Relaxed structures from a DFT study of the aqueous cleavage of the Si-Si bond of SiH2(OH)-Si(GeH3)3 (a cluster model of SiGe) by HF; 3 further explicit waters

They can include metastable forms and fragments. Learned potentials proposed many of the starting structures.

The reactants' complex (1 F, 3 Ge, 19 H, 4 O and 2 Si atoms, singlet), relaxed in B3LYP-D4 in a continuum of water:
29
pbc="F F F"
O 1.701 0.942 0.943
Si 1.079 -0.289 1.875
Si -0.983 -1.051 1.062
Ge -2.759 0.41 1.72
Ge -0.903 -1.165 -1.327
Ge -1.411 -3.231 1.952
F 0.476 2.899 -2.663
O 3.208 0.251 -1.221
O 1.715 0.946 -3.296
O 0.048 2.808 0.032
H 1.075 1.652 0.616
H 0.945 0.149 3.292
H 2.093 -1.374 1.825
H -2.782 0.596 3.252
H -2.607 1.807 1.075
H -4.125 -0.16 1.281
H 0.429 -1.777 -1.81
H -2.056 -2.037 -1.868
H -1.038 0.242 -1.945
H -0.33 -4.232 1.491
H -1.419 -3.208 3.495
H -2.784 -3.748 1.471
H 1.001 2.05 -2.94
H 2.711 0.526 -0.41
H 4.046 0.737 -1.187
H 2.295 0.672 -2.523
H 1.103 0.205 -3.435
H -0.869 2.534 0.191
H 0.142 2.845 -0.946

The products' complex (1 F, 3 Ge, 19 H, 4 O and 2 Si atoms, singlet), relaxed in B3LYP-D4 in a continuum of water:
29
pbc="F F F"
O 1.119 -2.567 0.24
Si 2.195 -1.762 1.159
Si 0.103 1.425 0.012
Ge 1.808 2.83 0.92
Ge -1.587 0.983 1.643
Ge -0.895 2.375 -1.939
F 3.035 -2.836 2.049
O 0.421 -1.871 -2.398
O -1.421 -2.726 0.83
O -2.172 -1.542 -1.509
H 0.736 0.144 -0.395
H 1.546 -0.863 2.13
H 3.187 -1.109 0.288
H 2.897 3.131 -0.132
H 1.208 4.171 1.39
H 2.484 2.154 2.132
H -1.998 2.296 2.344
H -2.846 0.381 0.987
H -1.089 -0.003 2.721
H -2.041 1.473 -2.446
H -1.486 3.766 -1.628
H 0.135 2.532 -3.078
H 0.155 -2.652 0.536
H 0.784 -2.099 -1.514
H 0.824 -1.016 -2.614
H -1.794 -2.242 0.048
H -1.655 -2.19 1.604
H -2.384 -0.596 -1.47
H -1.269 -1.585 -1.911

An intermediate (1 F, 3 Ge, 19 H, 4 O and 2 Si atoms, singlet), relaxed in B3LYP-D4 in a continuum of water:
29
pbc="F F F"
O -2.509 0.438 -0.041
Si -1.339 1.538 0.617
Si 0.972 1.244 0.221
Ge 1.291 -0.546 -1.338
Ge 1.894 3.19 -0.821
Ge 2.308 0.712 2.132
F -1.243 0.362 1.997
O -0.571 -2.193 1.827
O -1.702 -2.883 -2.343
O -2.392 -2.087 0.028
H -2.839 0.735 -0.903
H -1.773 2.572 1.603
H -1.497 2.458 -0.617
H 0.267 -0.48 -2.498
H 2.699 -0.514 -1.978
H 1.128 -1.928 -0.667
H 1.673 4.458 0.037
H 1.249 3.456 -2.201
H 3.417 3.052 -1.046
H 3.82 0.694 1.804
H 2.104 1.745 3.266
H 1.951 -0.676 2.71
H -0.693 -1.227 1.996
H -1.64 -2.263 0.704
H 0.311 -2.266 1.429
H -0.966 -2.334 -2.662
H -1.36 -3.792 -2.357
H -2.467 -1.05 -0.015
H -2.094 -2.417 -0.887

An intermediate (1 F, 3 Ge, 19 H, 4 O and 2 Si atoms, singlet), relaxed in B3LYP-D4 in a continuum of water:
29
pbc="F F F"
O 0.287 0.255 2.427
Si -0.281 1.638 3.092
Si 1.051 0.484 -0.65
Ge 2.601 -1.025 -1.713
Ge -0.85 0.039 -2.067
Ge 1.769 2.528 -1.707
F -1.83 1.851 2.612
O -0.309 -3.159 -0.011
O -1.314 -1.783 1.9
O -3.14 -0.223 1.009
H 0.622 0.331 1.444
H 0.453 2.82 2.61
H -0.327 1.487 4.554
H 2.63 -1.039 -3.27
H 2.344 -2.509 -1.314
H 4.074 -0.76 -1.29
H -0.736 0.43 -3.57
H -2.149 0.756 -1.582
H -1.26 -1.466 -2.099
H 0.803 3.714 -1.422
H 3.152 3.013 -1.186
H 1.913 2.498 -3.258
H -2.081 -1.221 1.501
H -0.647 -2.764 -0.835
H 0.656 -3.057 -0.077
H -0.642 -1.098 2.198
H -0.886 -2.331 1.138
H -2.929 0.597 1.491
H -2.973 -0.004 0.074

An intermediate (1 F, 3 Ge, 19 H, 4 O and 2 Si atoms, singlet), relaxed in B3LYP-D4 in a continuum of water:
29
pbc="F F F"
O -1.835 0.707 0.245
Si -1.259 0.942 -1.788
Si 0.896 0.124 -1.311
Ge 2.294 1.908 -0.541
Ge 1.884 -0.682 -3.337
Ge 1.025 -1.634 0.303
F -0.976 1.209 -3.457
O -2.434 -1.683 1.461
O -1.317 -0.472 3.738
O -0.526 1.757 2.341
H -0.701 0.975 2.921
H -1.56 2.355 -1.47
H -2.373 -0.014 -1.975
H 2.181 3.141 -1.465
H 3.776 1.472 -0.515
H 1.926 2.363 0.889
H 0.986 -1.738 -4.02
H 2.116 0.46 -4.351
H 3.253 -1.345 -3.06
H 0.001 -2.755 0.011
H 2.432 -2.273 0.263
H 0.781 -1.129 1.738
H -2.033 -0.197 0.587
H -3.375 -1.917 1.502
H -1.987 -2.472 1.114
H -0.589 -1.02 4.069
H -1.695 -0.982 2.987
H 0.426 1.739 2.156
H -1.316 1.159 0.967
